Relaxed surfaces of Nb5Si4 (P41212)

Miller indices refer to the conventional cell with roughly a = 6.8 Å, c = 12.5 Å. A slab's termination, or an adsorbate's site, needn't be the most stable one. Unless it was free, the lattice is the bulk crystal's, which may come from another functional.

A (110) slab with Nb2Si10 beyond the crystal's formula (Nb52Si50), relaxed in r2SCAN:
102
Lattice="9.5622 0 0 0 12.44 0 0 0 27.7191" pbc="T T F"
Si 4.031 7.706 7.475
Nb 5.148 5.438 7.612
Si 7.763 5.032 7.748
Si 9.136 7.944 7.674
Si 6.782 7.53 7.827
Si 8.935 1.826 8.146
Si 3.552 2.454 8.112
Si 2.491 4.954 8.069
Si 5.905 10.086 8.098
Si 0.352 10.264 8.109
Nb 4.737 0.04 8.395
Nb 6.374 2.673 8.615
Nb 3.184 9.825 8.619
Nb 1.588 0.503 8.674
Nb 7.868 11.903 8.678
Nb 0.215 6.021 9.416
Si 1.183 8.414 9.592
Si 8.468 3.835 9.682
Si 4.378 4.137 9.711
Si 5.167 8.344 9.706
Nb 7.874 9.004 9.925
Nb 1.651 3.313 10.004
Nb 6.437 5.822 10.037
Nb 3.197 6.595 10.044
Si 6.374 0.735 10.327
Si 3.135 11.697 10.334
Nb 4.014 1.66 10.697
Nb 0.719 10.834 10.718
Nb 5.499 10.773 10.713
Nb 8.803 1.502 10.766
Si 7.893 11.481 11.235
Si 1.63 0.883 11.262
Nb 6.419 3.108 11.47
Nb 3.131 9.301 11.461
Si 7.96 7.117 11.72
Si 1.66 5.254 11.75
Nb 8.835 4.654 12.128
Nb 0.763 7.718 12.101
Nb 4.097 4.589 12.209
Nb 5.498 7.812 12.184
Si 6.471 5.44 12.732
Si 3.138 6.961 12.702
Nb 6.389 0.361 13.087
Si 8.343 2.303 13.139
Nb 1.629 2.728 13.142
Nb 7.942 9.638 13.09
Si 1.192 10.077 13.104
Si 5.124 10.287 13.145
Nb 3.115 12.002 13.12
Nb 9.542 12.409 13.106
Si 4.413 2.096 13.155
Nb 6.402 3.418 14.629
Si 3.59 3.857 14.615
Si 9.219 4.067 14.574
Nb 1.666 5.782 14.599
Nb 4.801 6.189 14.614
Nb 7.955 6.581 14.632
Si 0.368 8.316 14.564
Si 6.001 8.523 14.58
Nb 3.152 8.948 14.577
Si 1.643 0.741 15.017
Si 7.872 11.66 14.987
Nb 8.845 1.592 15.535
Nb 0.684 10.809 15.51
Nb 4.018 1.498 15.618
Nb 5.509 10.874 15.591
Si 6.384 0.897 15.999
Si 3.121 11.474 15.969
Nb 7.924 9.328 16.249
Nb 1.65 3.081 16.258
Si 6.45 5.261 16.484
Si 3.152 7.103 16.457
Nb 4.062 4.614 17.001
Nb 8.844 4.553 17.006
Nb 5.54 7.722 16.953
Nb 0.767 7.88 17.022
Si 1.647 5.477 17.385
Si 7.969 6.955 17.392
Nb 1.584 0.375 17.675
Nb 3.13 9.533 17.715
Nb 7.906 12.042 17.682
Nb 6.469 2.784 17.794
Si 9.177 2.123 18.013
Si 5.875 10.055 18.037
Si 0.403 10.357 18.008
Si 3.598 2.194 18.127
Nb 4.567 12.241 18.303
Nb 6.475 5.683 19.041
Nb 3.193 6.723 19.045
Nb 1.597 3.605 19.1
Nb 7.969 8.893 19.104
Nb 0.045 6.26 19.324
Si 8.438 3.866 19.621
Si 4.429 4.044 19.61
Si 5.409 8.046 19.573
Si 1.229 8.674 19.608
Si 2.29 11.174 19.65
Si 7.562 1.31 19.892
Si 5.208 1.724 20.045
Si 6.581 11.252 19.971
Nb 9.195 11.658 20.107
Si 0.75 1.486 20.244

A (110) slab with Si18 beyond the crystal's formula (Nb90Si90), relaxed in r2SCAN:
180
Lattice="9.5622 0 0 0 24.8801 0 0 0 28.4361" pbc="T T F"
Si 1.893 7.308 8.223
Si 3.233 2.742 8.426
Si 6.409 22.225 8.397
Si 3.562 14.747 8.506
Si 2.302 17.417 8.541
Si 7.313 19.98 8.538
Si 2.24 5.019 8.648
Si 7.093 7.555 8.579
Si 6.042 9.949 8.555
Si 0.594 10.515 8.614
Si 8.944 14.268 8.565
Nb 4.815 12.377 8.827
Nb 6.323 14.877 9.028
Nb 3.155 9.696 9.053
Nb 7.971 11.845 9.135
Nb 1.594 12.929 9.097
Si 1.636 1.047 9.322
Si 7.983 23.931 9.27
Si 8.37 16.3 9.905
Si 4.409 16.613 9.871
Si 5.258 20.686 9.911
Si 4.386 4.219 10.04
Nb 0.019 18.632 10.018
Si 1.169 20.969 9.991
Si 8.399 3.953 10.11
Nb 0.035 6.236 10.053
Si 5.184 8.243 10.083
Si 1.118 8.538 10.155
Nb 1.574 15.75 10.337
Nb 3.096 19.018 10.342
Si 6.474 0.78 10.427
Nb 6.522 18.246 10.35
Si 3.134 24.166 10.437
Nb 6.477 5.883 10.476
Nb 7.963 9.061 10.485
Nb 1.584 3.535 10.623
Nb 3.157 6.632 10.563
Nb 8.027 21.429 10.554
Si 3.188 11.673 10.735
Si 6.386 13.105 10.792
Nb 5.531 23.249 10.836
Nb 4.09 1.671 10.893
Nb 0.715 23.37 10.936
Nb 8.898 1.552 11.009
Nb 5.551 10.71 11.127
Nb 3.999 14.135 11.071
Nb 0.761 10.882 11.233
Nb 8.812 13.956 11.175
Nb 3.165 21.777 11.613
Si 1.737 0.989 11.713
Nb 6.429 3.116 11.725
Si 7.926 11.491 11.724
Si 1.653 13.33 11.658
Si 7.887 23.954 11.658
Nb 6.426 15.526 11.808
Nb 3.168 9.321 11.926
Si 1.652 17.695 12.09
Si 7.948 7.162 12.228
Si 7.964 19.501 12.169
Si 1.626 5.368 12.323
Nb 8.837 17.056 12.437
Nb 5.541 20.262 12.44
Nb 4.075 17.029 12.474
Nb 0.784 20.166 12.451
Nb 4.048 4.616 12.591
Nb 8.806 4.72 12.595
Nb 0.76 7.781 12.621
Nb 5.53 7.837 12.652
Si 6.44 17.86 13.023
Si 3.168 19.445 12.973
Si 6.431 5.441 13.097
Si 3.154 7.002 13.19
Si 1.247 22.566 13.331
Si 5.155 22.773 13.299
Nb 0.031 0.01 13.396
Nb 6.422 0.407 13.378
Si 4.4 2.115 13.372
Si 8.367 2.328 13.415
Nb 3.154 24.466 13.435
Nb 3.169 12.057 13.514
Nb 0.014 12.434 13.549
Si 4.439 14.562 13.511
Si 8.35 14.755 13.536
Nb 1.616 15.187 13.483
Nb 8.01 22.076 13.469
Nb 1.575 2.81 13.609
Nb 7.98 9.682 13.643
Si 1.22 10.114 13.611
Si 5.181 10.304 13.573
Nb 6.437 12.84 13.554
Nb 6.356 3.41 14.827
Si 6.002 20.986 14.825
Nb 3.199 21.418 14.794
Si 3.569 16.345 14.9
Si 9.22 16.538 14.925
Nb 1.656 18.26 14.882
Nb 4.795 18.666 14.887
Nb 7.951 19.043 14.922
Si 0.4 20.796 14.863
Si 3.586 3.892 15.021
Nb 4.812 6.21 15.04
Nb 7.935 6.634 15.001
Nb 3.229 9.024 14.967
Nb 6.397 15.913 14.953
Si 9.181 4.105 15.064
Nb 1.641 5.813 15.058
Si 0.374 8.327 15.137
Si 6.028 8.534 15.105
Si 7.935 24.098 15.246
Si 1.65 0.779 15.339
Si 1.659 13.24 15.413
Si 7.949 11.655 15.463
Nb 4.025 1.5 15.841
Nb 8.829 1.604 15.845
Nb 0.749 23.263 15.784
Nb 5.541 23.319 15.815
Nb 0.76 10.838 15.996
Nb 5.565 10.934 15.985
Nb 4.056 14.044 15.999
Nb 8.856 14.071 15.962
Si 6.407 0.852 16.114
Si 3.167 23.938 16.208
Si 3.183 11.599 16.267
Si 6.433 13.405 16.346
Nb 7.949 21.779 16.51
Nb 1.645 15.574 16.628
Nb 1.648 3.104 16.711
Si 6.518 5.231 16.724
Si 3.145 19.609 16.713
Si 3.106 7.146 16.778
Nb 7.946 9.323 16.823
Si 6.434 17.77 16.778
Nb 5.542 20.218 17.203
Nb 4.031 17.144 17.261
Nb 0.77 20.39 17.309
Nb 4.117 4.668 17.427
Nb 8.781 16.965 17.365
Nb 8.871 4.549 17.543
Nb 5.496 7.73 17.5
Nb 0.75 7.851 17.6
Si 1.605 17.996 17.644
Si 7.97 19.427 17.701
Nb 6.365 2.685 17.813
Nb 3.246 9.671 17.882
Nb 7.938 24.468 17.873
Nb 1.696 0.337 17.96
Si 1.693 5.44 18.009
Si 7.916 6.934 17.999
Nb 3.182 22.039 17.951
Nb 7.878 12.083 18.094
Nb 1.741 12.854 18.086
Nb 6.355 15.35 18.099
Si 3.618 2.267 18.326
Si 5.899 22.562 18.281
Si 9.167 2.001 18.396
Si 5.95 10.131 18.445
Nb 4.8 12.468 18.418
Si 0.403 22.857 18.353
Nb 4.816 24.865 18.383
Si 0.477 10.414 18.525
Si 3.589 14.8 18.531
Si 9.19 14.487 18.565
Si 6.417 5.173 19.114
Si 3.202 7.17 19.166
Nb 6.375 18.172 19.339
Nb 3.189 19.255 19.301
Nb 1.542 16.223 19.408
Nb 7.936 21.404 19.383
Nb 0.034 18.723 19.609
Si 7.021 1.201 19.788
Si 5.375 20.585 19.822
Si 2.532 11.12 19.898
Si 7.083 13.683 19.895
Si 8.343 16.353 19.93
Si 4.163 16.833 19.871
Si 1.261 21.151 19.881
Si 2.312 23.545 19.857
Si 8.014 3.478 20.01
Si 1.628 8.875 20.039
Si 6.674 23.792 20.214

A (110) slab with Nb3Si12 beyond the crystal's formula (Nb38Si40), relaxed in r2SCAN:
78
Lattice="9.5622 0 0 0 12.44 0 0 0 25.0295" pbc="T T F"
Si 6.851 0.886 7.85
Si 2.711 11.554 7.85
Si 6.505 5.118 8.092
Si 3.057 7.322 8.092
Si 1.519 3.08 8.227
Si 8.043 9.36 8.227
Nb 8.937 4.554 8.568
Nb 4.092 4.895 8.601
Nb 5.47 7.545 8.601
Nb 0.626 7.886 8.568
Si 1.665 5.504 8.878
Si 7.897 6.936 8.878
Si 8.896 1.919 9.014
Si 0.667 10.521 9.014
Si 3.625 2.372 9.139
Si 5.938 10.068 9.139
Nb 4.781 0 9.246
Nb 6.308 2.807 9.488
Nb 3.254 9.633 9.488
Nb 1.619 0.603 9.581
Nb 7.944 11.837 9.581
Si 8.387 3.865 10.868
Si 4.388 4.061 10.896
Nb 0 6.22 10.878
Si 5.174 8.379 10.896
Si 1.175 8.575 10.868
Nb 1.662 3.501 10.957
Nb 6.385 5.852 10.956
Nb 3.177 6.588 10.956
Nb 7.9 8.939 10.957
Si 6.411 0.758 11.254
Si 3.151 11.682 11.254
Nb 4.049 1.615 11.72
Nb 5.514 10.825 11.72
Nb 8.831 1.514 11.769
Nb 0.731 10.926 11.769
Si 1.658 0.937 12.209
Si 7.905 11.503 12.209
Nb 6.405 3.11 12.515
Nb 3.158 9.33 12.515
Si 1.658 5.283 12.82
Si 7.905 7.157 12.82
Nb 4.049 4.605 13.309
Nb 8.831 4.706 13.26
Nb 0.731 7.734 13.26
Nb 5.514 7.835 13.309
Si 6.411 5.462 13.775
Si 3.151 6.978 13.775
Nb 6.385 0.368 14.073
Si 4.388 2.159 14.134
Nb 1.662 2.719 14.073
Nb 7.9 9.721 14.073
Si 5.174 10.281 14.134
Nb 3.177 12.072 14.073
Nb 0 0 14.151
Si 8.387 2.355 14.161
Si 1.175 10.085 14.161
Nb 1.619 5.617 15.449
Nb 7.944 6.823 15.449
Nb 6.308 3.413 15.542
Nb 3.254 9.027 15.542
Nb 4.781 6.22 15.784
Si 3.625 3.848 15.891
Si 5.938 8.592 15.891
Si 8.896 4.301 16.015
Si 0.667 8.139 16.015
Si 1.665 0.716 16.151
Si 7.897 11.724 16.151
Nb 4.092 1.325 16.429
Nb 5.47 11.115 16.429
Nb 8.937 1.666 16.461
Nb 0.626 10.774 16.461
Si 1.519 3.14 16.803
Si 8.043 9.3 16.803
Si 6.505 1.102 16.937
Si 3.057 11.338 16.937
Si 6.851 5.334 17.179
Si 2.711 7.106 17.179

A (110) slab with Si12 beyond the crystal's formula (Nb40Si44), relaxed in r2SCAN:
84
Lattice="9.5622 0 0 0 12.44 0 0 0 26.6347" pbc="T T F"
Si 3.151 2.666 7.577
Si 6.411 9.774 7.577
Si 2.248 4.898 7.733
Si 7.315 7.542 7.733
Si 1.588 0.977 8.464
Si 7.974 11.463 8.464
Si 4.332 4.186 9.102
Si 5.23 8.254 9.102
Si 8.41 3.906 9.22
Nb 0 6.22 9.21
Si 1.152 8.534 9.22
Si 6.457 0.746 9.565
Nb 6.503 5.832 9.557
Nb 3.059 6.608 9.557
Si 3.106 11.694 9.565
Nb 1.55 3.46 9.748
Nb 8.012 8.98 9.748
Nb 4.078 1.628 9.981
Nb 5.485 10.812 9.981
Nb 8.87 1.513 10.154
Nb 0.692 10.927 10.154
Nb 6.417 3.088 10.809
Nb 3.145 9.352 10.809
Si 1.718 0.976 10.856
Si 7.844 11.464 10.856
Si 1.615 5.352 11.378
Si 7.948 7.088 11.378
Nb 4.022 4.622 11.642
Nb 5.54 7.819 11.642
Nb 8.802 4.681 11.706
Nb 0.76 7.759 11.706
Si 6.407 5.416 12.169
Si 3.155 7.024 12.169
Si 4.382 2.119 12.453
Si 5.18 10.321 12.453
Nb 0 0 12.563
Nb 6.407 0.402 12.552
Si 8.338 2.307 12.553
Si 1.225 10.133 12.553
Nb 3.156 12.038 12.552
Nb 1.536 2.802 12.744
Nb 8.026 9.638 12.744
Nb 6.317 3.418 13.891
Nb 3.245 9.022 13.891
Si 3.556 3.913 14.081
Nb 1.626 5.818 14.082
Nb 4.781 6.22 14.072
Nb 7.937 6.622 14.082
Si 6.006 8.527 14.081
Si 9.163 4.101 14.181
Si 0.399 8.339 14.181
Si 1.626 0.804 14.466
Si 7.936 11.636 14.466
Nb 4.021 1.539 14.929
Nb 5.541 10.901 14.929
Nb 8.803 1.598 14.993
Nb 0.759 10.842 14.993
Si 6.396 0.868 15.256
Si 3.166 11.572 15.256
Nb 1.636 3.132 15.826
Si 6.499 5.244 15.778
Si 3.063 7.196 15.778
Nb 7.926 9.308 15.826
Nb 4.089 4.707 16.481
Nb 5.473 7.733 16.481
Nb 8.859 4.592 16.654
Nb 0.704 7.848 16.654
Nb 6.331 2.76 16.886
Nb 3.231 9.68 16.886
Nb 1.722 0.388 17.078
Si 1.676 5.474 17.07
Si 7.887 6.966 17.07
Nb 7.84 12.052 17.078
Nb 4.781 0 17.425
Si 3.629 2.314 17.415
Si 5.933 10.126 17.415
Si 9.113 2.034 17.533
Si 0.449 10.406 17.533
Si 6.369 5.243 18.17
Si 3.193 7.197 18.17
Si 7.029 1.322 18.902
Si 2.533 11.118 18.902
Si 7.933 3.554 19.058
Si 1.63 8.886 19.058

A (110) slab with Nb4Si12 beyond the crystal's formula (Nb54Si52), relaxed in r2SCAN:
106
Lattice="9.5622 0 0 0 12.44 0 0 0 28.4361" pbc="T T F"
Si 6.592 5.106 7.583
Si 2.97 7.334 7.583
Si 8.936 4.428 7.761
Si 0.626 8.012 7.761
Nb 4.091 4.94 7.93
Nb 5.471 7.501 7.93
Si 1.647 5.326 8.254
Si 7.915 7.114 8.254
Si 9.069 2.016 8.442
Si 0.494 10.424 8.442
Si 3.603 2.312 8.483
Si 5.96 10.128 8.483
Nb 4.781 0 8.798
Nb 6.331 2.723 8.903
Nb 3.231 9.717 8.903
Nb 1.627 0.456 9.005
Nb 7.936 11.984 9.005
Nb 0 6.22 9.939
Si 8.357 3.932 10.053
Si 1.206 8.508 10.053
Si 4.407 4.005 10.2
Si 5.155 8.435 10.2
Nb 1.727 3.399 10.28
Nb 6.326 5.889 10.304
Nb 3.236 6.551 10.304
Nb 7.835 9.041 10.28
Si 6.43 0.788 10.66
Si 3.132 11.652 10.66
Nb 4.058 1.582 11.103
Nb 8.85 1.563 11.073
Nb 0.712 10.877 11.073
Nb 5.504 10.858 11.103
Si 1.652 0.921 11.576
Si 7.91 11.519 11.576
Nb 6.414 3.137 11.813
Nb 3.149 9.303 11.813
Si 1.642 5.275 12.101
Si 7.92 7.165 12.101
Nb 8.812 4.686 12.468
Nb 0.75 7.754 12.468
Nb 4.071 4.619 12.596
Nb 5.491 7.821 12.596
Si 6.446 5.458 13.058
Si 3.117 6.982 13.058
Nb 0 0 13.443
Nb 6.445 0.413 13.457
Si 4.432 2.123 13.524
Si 8.349 2.341 13.456
Nb 1.622 2.755 13.461
Nb 7.94 9.685 13.461
Si 1.213 10.099 13.456
Si 5.13 10.317 13.524
Nb 3.117 12.027 13.457
Si 9.213 4.097 14.912
Si 0.349 8.343 14.912
Nb 6.403 3.465 14.976
Si 3.568 3.879 14.98
Nb 1.664 5.807 14.979
Nb 4.781 6.22 14.993
Nb 7.898 6.633 14.979
Si 5.994 8.562 14.98
Nb 3.159 8.975 14.976
Si 1.664 0.762 15.378
Si 7.898 11.678 15.378
Nb 8.852 1.601 15.84
Nb 0.71 10.839 15.84
Nb 4.031 1.534 15.968
Nb 5.531 10.907 15.968
Si 6.423 0.945 16.335
Si 3.139 11.495 16.335
Nb 1.632 3.083 16.623
Nb 7.93 9.357 16.623
Si 6.434 5.299 16.86
Si 3.129 7.141 16.86
Nb 8.839 4.638 17.333
Nb 0.723 7.802 17.333
Nb 4.069 4.657 17.363
Nb 5.493 7.783 17.363
Si 1.649 5.432 17.777
Si 7.913 7.008 17.777
Nb 1.545 0.331 18.132
Nb 8.017 12.109 18.132
Si 9.189 2.215 18.236
Nb 6.508 2.821 18.156
Nb 3.054 9.619 18.156
Si 0.374 10.225 18.236
Si 3.576 2.288 18.383
Si 5.987 10.152 18.383
Nb 4.781 0 18.497
Nb 6.408 5.764 19.431
Nb 3.155 6.676 19.431
Nb 1.55 3.497 19.533
Nb 8.013 8.943 19.533
Nb 0 6.22 19.638
Si 8.384 3.908 19.953
Si 4.287 4.204 19.994
Si 5.275 8.236 19.994
Si 1.179 8.532 19.953
Si 6.428 0.894 20.182
Si 3.134 11.546 20.182
Nb 8.873 1.281 20.506
Nb 0.69 11.16 20.506
Si 4.155 1.792 20.675
Si 5.407 10.648 20.675
Si 1.811 1.114 20.853
Si 7.751 11.326 20.853

A (110) slab with Si16 beyond the crystal's formula (Nb50Si56), relaxed in r2SCAN:
106
Lattice="9.5622 0 0 0 12.44 0 0 0 28.4361" pbc="T T F"
Si 0.208 4.208 7.825
Si 9.355 8.232 7.825
Si 4.742 5.036 7.989
Si 7.533 5.067 7.973
Si 2.029 7.373 7.973
Si 4.821 7.404 7.989
Si 2.346 5.036 8.216
Si 7.217 7.404 8.216
Si 9.129 1.988 8.478
Si 0.434 10.452 8.478
Si 3.484 2.221 8.561
Si 6.078 10.219 8.561
Nb 4.781 0 8.759
Nb 6.153 2.901 8.877
Nb 3.41 9.539 8.877
Nb 1.617 0.379 9.031
Nb 7.946 12.061 9.031
Nb 0 6.22 9.883
Si 8.326 3.918 10.032
Si 1.236 8.522 10.032
Si 4.275 4.055 10.177
Si 5.287 8.386 10.177
Nb 1.573 3.344 10.262
Nb 7.989 9.096 10.262
Nb 6.374 5.866 10.386
Nb 3.188 6.574 10.386
Si 6.393 0.833 10.615
Si 3.169 11.607 10.615
Nb 4.022 1.597 11.126
Nb 8.828 1.556 11.088
Nb 5.54 10.843 11.126
Nb 0.734 10.884 11.088
Si 1.648 0.891 11.589
Si 7.914 11.549 11.589
Nb 6.377 3.145 11.806
Nb 3.185 9.295 11.806
Si 1.624 5.28 12.079
Si 7.938 7.161 12.079
Nb 8.803 4.687 12.454
Nb 0.759 7.753 12.454
Nb 4.053 4.61 12.601
Nb 5.51 7.83 12.601
Si 6.44 5.455 13.061
Si 3.122 6.985 13.061
Nb 1.605 2.756 13.446
Nb 7.957 9.684 13.446
Nb 0 0 13.451
Nb 6.402 0.385 13.475
Si 4.426 2.131 13.537
Si 8.315 2.336 13.454
Si 1.247 10.104 13.454
Si 5.136 10.309 13.537
Nb 3.16 12.055 13.475
Si 9.207 4.089 14.899
Si 0.355 8.352 14.899
Nb 6.386 3.464 14.99
Si 3.534 3.884 14.982
Nb 1.621 5.835 14.961
Nb 4.781 6.22 14.985
Nb 7.941 6.605 14.961
Si 6.028 8.556 14.982
Nb 3.176 8.976 14.99
Si 1.659 0.765 15.375
Si 7.903 11.675 15.375
Nb 8.834 1.61 15.835
Nb 0.729 10.83 15.835
Nb 4.022 1.533 15.982
Nb 5.54 10.907 15.982
Si 6.405 0.941 16.357
Si 3.157 11.5 16.357
Nb 1.596 3.075 16.63
Nb 7.966 9.365 16.63
Si 6.429 5.329 16.847
Si 3.133 7.111 16.847
Nb 8.804 4.623 17.31
Nb 4.047 4.664 17.348
Nb 0.759 7.817 17.31
Nb 5.515 7.776 17.348
Si 1.612 5.387 17.821
Si 7.951 7.053 17.821
Nb 1.593 0.354 18.05
Nb 7.969 12.086 18.05
Nb 6.354 2.876 18.174
Nb 3.208 9.564 18.174
Si 9.056 2.166 18.26
Si 0.506 10.275 18.26
Si 3.545 2.302 18.404
Si 6.017 10.138 18.404
Nb 4.781 0 18.553
Nb 6.398 5.841 19.406
Nb 3.164 6.599 19.406
Nb 1.371 3.319 19.559
Nb 8.191 9.121 19.559
Nb 0 6.22 19.677
Si 8.266 3.999 19.875
Si 1.297 8.441 19.875
Si 4.348 4.232 19.958
Si 5.215 8.208 19.958
Si 7.127 1.184 20.22
Si 2.436 11.256 20.22
Si 9.523 1.184 20.447
Si 0.04 11.256 20.447
Si 2.752 1.153 20.463
Si 6.81 11.287 20.463
Si 4.989 2.012 20.611
Si 4.574 10.428 20.611

A (110) slab with Nb3Si20 beyond the crystal's formula (Nb38Si48), relaxed in r2SCAN:
86
Lattice="9.5622 0 0 0 12.44 0 0 0 25.8211" pbc="T T F"
Si 7.527 3.089 7.418
Si 2.035 9.351 7.418
Si 3.005 1.246 7.535
Si 6.557 11.194 7.535
Si 6.849 0.987 8.098
Si 2.713 11.453 8.098
Si 6.465 5.07 8.486
Si 3.098 7.37 8.486
Si 1.649 3.077 8.554
Si 7.913 9.363 8.554
Nb 8.981 4.533 8.892
Nb 0.581 7.907 8.892
Nb 4.04 4.848 8.983
Nb 5.522 7.592 8.983
Si 1.684 5.554 9.262
Si 7.878 6.887 9.262
Nb 4.781 0 9.424
Si 9.026 1.963 9.494
Si 0.536 10.477 9.494
Si 3.729 2.36 9.617
Si 5.833 10.081 9.617
Nb 1.597 0.521 10.002
Nb 6.386 2.748 9.998
Nb 3.177 9.692 9.998
Nb 7.965 11.919 10.002
Si 8.413 3.868 11.225
Si 1.149 8.572 11.225
Nb 1.669 3.503 11.313
Si 4.397 4.089 11.291
Nb 6.406 5.83 11.346
Nb 0 6.22 11.258
Nb 3.156 6.61 11.346
Si 5.165 8.351 11.291
Nb 7.893 8.937 11.313
Si 6.409 0.746 11.665
Si 3.153 11.694 11.665
Nb 4.05 1.597 12.123
Nb 5.512 10.843 12.123
Nb 8.832 1.533 12.2
Nb 0.73 10.907 12.2
Si 1.66 0.93 12.62
Si 7.902 11.51 12.62
Nb 6.431 3.11 12.911
Nb 3.131 9.33 12.911
Si 1.66 5.29 13.201
Si 7.902 7.15 13.201
Nb 8.832 4.687 13.621
Nb 0.73 7.753 13.621
Nb 4.05 4.623 13.698
Nb 5.512 7.817 13.698
Si 6.409 5.474 14.156
Si 3.153 6.966 14.156
Nb 6.406 0.39 14.475
Si 4.397 2.131 14.53
Nb 1.669 2.717 14.508
Nb 7.893 9.723 14.508
Si 5.165 10.309 14.53
Nb 3.156 12.05 14.475
Nb 0 0 14.563
Si 8.413 2.352 14.596
Si 1.149 10.088 14.596
Nb 6.386 3.472 15.823
Nb 1.597 5.699 15.819
Nb 7.965 6.741 15.819
Nb 3.177 8.968 15.823
Si 3.729 3.861 16.204
Si 5.833 8.58 16.204
Si 9.026 4.257 16.328
Si 0.536 8.183 16.328
Nb 4.781 6.22 16.397
Si 1.684 0.666 16.559
Si 7.878 11.774 16.559
Nb 4.04 1.372 16.838
Nb 5.522 11.068 16.838
Nb 8.981 1.687 16.929
Nb 0.581 10.753 16.929
Si 6.465 1.15 17.335
Si 1.649 3.143 17.267
Si 7.913 9.298 17.267
Si 3.098 11.29 17.335
Si 6.849 5.233 17.723
Si 2.713 7.207 17.723
Si 3.005 4.974 18.286
Si 6.557 7.466 18.286
Si 7.527 3.131 18.404
Si 2.035 9.309 18.404
